Relaxed structures: Fm-3m Ni(100) on P41212 Ti5Si4(001)

8 cells of Ni(100) on 1 of Ti5Si4(001), with [010] along [100]; the film is strained by −3.7% and −3.7% in the plane and +4.1% along its normal. The learned potential PET-MAD placed the film on the substrate, for up to three pairs of terminations. DFT then relaxed up to 6 Å on each side of the interface, with the rest of the substrate held and the rest of the film rigid, and the same atoms of each slab alone.

The interface (Ni56Si16Ti20), relaxed in r2SCAN+rVV10:
92
Lattice="6.6787 0 0 0 6.6787 0 0 0 38.4" pbc="T T F"
Ti 2.132 4.404 7.362
Si 6.331 4.856 7.821
Ti 4.28 6.627 7.938
Si 2.535 1.927 8.139
Ti 4.421 3.428 8.691
Ti 1.062 0.031 8.793
Si 5.739 1.372 9.409
Si 3 5.273 9.544
Ti 1.044 3.377 9.804
Ti 5.541 5.537 10.265
Ti 3.379 1.022 10.691
Si 5.352 3.057 11.042
Si 1.37 5.729 11.218
Ti 6.655 0.992 11.769
Ti 3.367 4.324 11.861
Si 1.964 2.391 12.364
Si 4.679 6.374 12.541
Ti 6.662 4.372 12.92
Ti 4.483 2.196 13.309
Ti 2.317 0.016 13.725
Si 0.314 2.013 14.065
Si 4.299 4.72 14.276
Ti 5.697 0.024 14.834
Ti 2.358 3.32 14.769
Si 0.955 5.32 15.427
Si 3.627 1.331 15.581
Ti 5.687 3.295 15.938
Ti 1.152 1.144 16.333
Ti 3.337 5.641 16.807
Si 1.455 3.738 17.068
Si 5.254 0.851 17.181
Ti 3.309 2.318 18.005
Ti 0.028 5.644 17.96
Si 4.836 4.165 18.52
Ti 0.015 2.353 18.562
Si 1.827 0.479 18.699
Ni 3.4 0.644 20.232
Ni 6.677 0.603 20.245
Ni 4.967 2.324 20.213
Ni 3.316 3.994 20.192
Ni 6.673 4.039 20.218
Ni 1.676 5.597 20.237
Ni 5.008 5.687 20.193
Ni 1.721 2.322 20.252
Ni 1.683 0.639 22.04
Ni 5.02 0.648 22.026
Ni 0.002 2.319 22.016
Ni 1.675 3.98 22.03
Ni 5.008 3.992 22.03
Ni 3.351 5.651 22.032
Ni 3.351 2.319 22.058
Ni 0.003 5.652 22.059
Ni 3.349 0.648 23.825
Ni 0.01 0.651 23.833
Ni 1.672 2.313 23.832
Ni 5.022 2.316 23.831
Ni 0.006 3.979 23.83
Ni 3.345 3.982 23.825
Ni 1.675 5.653 23.824
Ni 5.019 5.656 23.826
Ni 1.677 0.645 25.63
Ni 5.017 0.645 25.63
Ni 0.008 2.315 25.63
Ni 3.347 2.315 25.63
Ni 1.677 3.985 25.63
Ni 5.017 3.985 25.63
Ni 0.008 5.654 25.63
Ni 3.347 5.654 25.63
Ni 0.008 0.645 27.436
Ni 3.347 0.645 27.436
Ni 1.677 2.315 27.436
Ni 5.017 2.315 27.436
Ni 0.008 3.985 27.436
Ni 3.347 3.985 27.436
Ni 1.677 5.654 27.436
Ni 5.017 5.654 27.436
Ni 1.677 0.645 29.241
Ni 5.017 0.645 29.241
Ni 0.008 2.315 29.241
Ni 3.347 2.315 29.241
Ni 1.677 3.985 29.241
Ni 5.017 3.985 29.241
Ni 0.008 5.654 29.241
Ni 3.347 5.654 29.241
Ni 0.008 0.645 31.047
Ni 3.347 0.645 31.047
Ni 1.677 2.315 31.047
Ni 5.017 2.315 31.047
Ni 0.008 3.985 31.047
Ni 3.347 3.985 31.047
Ni 1.677 5.654 31.047
Ni 5.017 5.654 31.047

The strained slab of Fm-3m Ni(100) alone (Ni56), relaxed in r2SCAN+rVV10:
56
Lattice="6.6787 0 0 0 6.6787 0 0 0 24" pbc="T T F"
Ni 0.01 0.644 6.627
Ni 3.349 0.644 6.627
Ni 1.679 2.314 6.627
Ni 5.019 2.314 6.627
Ni 0.01 3.983 6.627
Ni 3.349 3.983 6.627
Ni 1.679 5.653 6.627
Ni 5.019 5.653 6.627
Ni 1.679 0.644 8.383
Ni 5.019 0.644 8.383
Ni 0.01 2.314 8.383
Ni 3.349 2.314 8.383
Ni 1.679 3.983 8.383
Ni 5.019 3.983 8.383
Ni 0.01 5.653 8.383
Ni 3.349 5.653 8.383
Ni 0.01 0.644 10.196
Ni 3.349 0.644 10.196
Ni 1.679 2.314 10.196
Ni 5.019 2.314 10.196
Ni 0.01 3.983 10.196
Ni 3.349 3.983 10.196
Ni 1.679 5.653 10.196
Ni 5.019 5.653 10.196
Ni 1.679 0.644 12
Ni 5.019 0.644 12
Ni 0.01 2.314 12
Ni 3.349 2.314 12
Ni 1.679 3.983 12
Ni 5.019 3.983 12
Ni 0.01 5.653 12
Ni 3.349 5.653 12
Ni 0.01 0.644 13.806
Ni 3.349 0.644 13.806
Ni 1.679 2.314 13.806
Ni 5.019 2.314 13.806
Ni 0.01 3.983 13.806
Ni 3.349 3.983 13.806
Ni 1.679 5.653 13.806
Ni 5.019 5.653 13.806
Ni 1.679 0.644 15.612
Ni 5.019 0.644 15.612
Ni 0.01 2.314 15.612
Ni 3.349 2.314 15.612
Ni 1.679 3.983 15.612
Ni 5.019 3.983 15.612
Ni 0.01 5.653 15.612
Ni 3.349 5.653 15.612
Ni 0.01 0.644 17.417
Ni 3.349 0.644 17.417
Ni 1.679 2.314 17.417
Ni 5.019 2.314 17.417
Ni 0.01 3.983 17.417
Ni 3.349 3.983 17.417
Ni 1.679 5.653 17.417
Ni 5.019 5.653 17.417

The interface (Ni56Si16Ti20), relaxed in r2SCAN+rVV10:
92
Lattice="6.6787 0 0 0 6.6787 0 0 0 38.4" pbc="T T F"
Si 5.155 2.876 7.411
Ti 3.333 1.014 7.5
Si 1.514 5.889 7.791
Ti 6.627 1.047 8.254
Ti 3.359 4.354 8.318
Si 1.943 2.44 8.968
Si 4.739 6.331 9.037
Ti 6.653 4.37 9.31
Ti 4.477 2.185 9.827
Ti 2.342 0.051 10.267
Si 0.281 2.024 10.591
Si 4.305 4.701 10.729
Ti 2.358 3.323 11.325
Ti 5.69 0.028 11.376
Si 0.943 5.302 11.902
Si 3.647 1.339 12.095
Ti 5.646 3.322 12.46
Ti 1.143 1.143 12.849
Ti 3.322 5.646 13.239
Si 1.339 3.66 13.629
Si 5.3 0.959 13.802
Ti 0.001 5.687 14.296
Ti 3.301 2.338 14.397
Si 4.678 4.285 14.958
Si 1.98 0.279 15.139
Ti 0.033 2.335 15.46
Ti 2.206 4.508 15.945
Ti 4.394 0.038 16.27
Si 6.346 4.714 16.544
Si 2.399 1.948 16.723
Ti 4.29 3.319 17.541
Ti 0.993 0.03 17.626
Ti 0.903 3.327 18.249
Si 5.71 1.459 18.359
Si 2.766 5.169 18.475
Ti 5.459 5.486 18.69
Ni 5.78 3.384 20.023
Ni 2.49 0.108 20.08
Ni 0.838 1.718 20.057
Ni 4.13 1.747 20.064
Ni 2.505 3.394 20.106
Ni 0.84 5.13 20.061
Ni 5.862 0.179 20.334
Ni 4.076 5.051 20.341
Ni 2.474 1.758 21.91
Ni 0.809 3.425 21.903
Ni 0.834 0.098 22.002
Ni 4.133 0.113 21.989
Ni 5.82 1.806 22.011
Ni 4.143 3.399 22.001
Ni 2.438 5.098 22.017
Ni 5.842 5.075 21.96
Ni 2.476 0.098 23.774
Ni 5.821 0.091 23.762
Ni 0.81 1.772 23.76
Ni 4.141 1.764 23.775
Ni 2.468 3.429 23.76
Ni 5.823 3.438 23.78
Ni 0.803 5.097 23.782
Ni 4.149 5.098 23.761
Ni 0.807 0.094 25.571
Ni 4.147 0.094 25.571
Ni 2.477 1.763 25.571
Ni 5.816 1.763 25.571
Ni 0.807 3.433 25.571
Ni 4.147 3.433 25.571
Ni 2.477 5.103 25.571
Ni 5.816 5.103 25.571
Ni 2.477 0.094 27.376
Ni 5.816 0.094 27.376
Ni 0.807 1.763 27.376
Ni 4.147 1.763 27.376
Ni 2.477 3.433 27.376
Ni 5.816 3.433 27.376
Ni 0.807 5.103 27.376
Ni 4.147 5.103 27.376
Ni 0.807 0.094 29.182
Ni 4.147 0.094 29.182
Ni 2.477 1.763 29.182
Ni 5.816 1.763 29.182
Ni 0.807 3.433 29.182
Ni 4.147 3.433 29.182
Ni 2.477 5.103 29.182
Ni 5.816 5.103 29.182
Ni 2.477 0.094 30.988
Ni 5.816 0.094 30.988
Ni 0.807 1.763 30.988
Ni 4.147 1.763 30.988
Ni 2.477 3.433 30.988
Ni 5.816 3.433 30.988
Ni 0.807 5.103 30.988
Ni 4.147 5.103 30.988

The interface (Ni56Si16Ti20), relaxed in r2SCAN+rVV10:
92
Lattice="6.6787 0 0 0 6.6787 0 0 0 38.4" pbc="T T F"
Si 1.491 5.889 7.39
Ti 6.576 0.994 7.699
Ti 3.288 4.314 7.774
Si 1.992 2.284 8.283
Si 4.603 6.37 8.37
Ti 6.668 4.422 8.906
Ti 4.501 2.222 9.178
Ti 2.328 0.037 9.735
Si 0.287 2.022 9.97
Si 4.299 4.702 10.114
Ti 2.348 3.311 10.694
Ti 5.675 0.031 10.754
Si 0.927 5.298 11.329
Si 3.656 1.354 11.488
Ti 5.639 3.318 11.854
Ti 1.143 1.149 12.255
Ti 3.322 5.646 12.638
Si 1.33 3.642 13.015
Si 5.304 0.951 13.186
Ti 0.019 5.68 13.734
Ti 3.307 2.335 13.796
Si 4.719 4.292 14.319
Si 2.005 0.257 14.527
Ti 0.045 2.314 14.861
Ti 2.208 4.46 15.34
Ti 4.347 6.591 15.694
Si 2.393 1.92 16.147
Si 6.386 4.687 16.067
Ti 4.385 3.296 16.636
Ti 1.121 6.563 16.967
Si 5.826 1.312 17.228
Ti 1.048 3.268 17.863
Si 3.036 5.154 17.892
Ti 3.446 1.083 18.381
Ti 5.522 5.611 18.371
Si 5.277 2.947 18.874
Ni 1.899 4.501 19.902
Ni 1.882 1.111 20.117
Ni 5.316 1.051 20.119
Ni 3.602 6.05 20.101
Ni 0.329 2.806 20.244
Ni 3.508 2.837 20.194
Ni 0.309 6.127 20.185
Ni 5.309 4.475 20.447
Ni 3.594 1.101 21.942
Ni 0.282 1.101 22.014
Ni 5.273 2.739 22.033
Ni 1.944 2.784 22
Ni 0.33 4.469 22.033
Ni 3.579 4.461 22.035
Ni 1.963 6.124 21.98
Ni 5.282 6.159 22.033
Ni 1.953 1.113 23.793
Ni 5.279 1.112 23.814
Ni 0.276 2.777 23.795
Ni 3.612 2.775 23.803
Ni 5.286 4.448 23.796
Ni 1.952 4.455 23.805
Ni 0.282 6.126 23.803
Ni 3.617 6.129 23.8
Ni 0.278 1.112 25.602
Ni 3.617 1.112 25.602
Ni 1.947 2.782 25.602
Ni 5.287 2.782 25.602
Ni 0.278 4.452 25.602
Ni 3.617 4.452 25.602
Ni 1.947 6.121 25.602
Ni 5.287 6.121 25.602
Ni 1.947 1.112 27.408
Ni 5.287 1.112 27.408
Ni 0.278 2.782 27.408
Ni 3.617 2.782 27.408
Ni 1.947 4.452 27.408
Ni 5.287 4.452 27.408
Ni 0.278 6.121 27.408
Ni 3.617 6.121 27.408
Ni 0.278 1.112 29.214
Ni 3.617 1.112 29.214
Ni 1.947 2.782 29.214
Ni 5.287 2.782 29.214
Ni 0.278 4.452 29.214
Ni 3.617 4.452 29.214
Ni 1.947 6.121 29.214
Ni 5.287 6.121 29.214
Ni 1.947 1.112 31.02
Ni 5.287 1.112 31.02
Ni 0.278 2.782 31.02
Ni 3.617 2.782 31.02
Ni 1.947 4.452 31.02
Ni 5.287 4.452 31.02
Ni 0.278 6.121 31.02
Ni 3.617 6.121 31.02
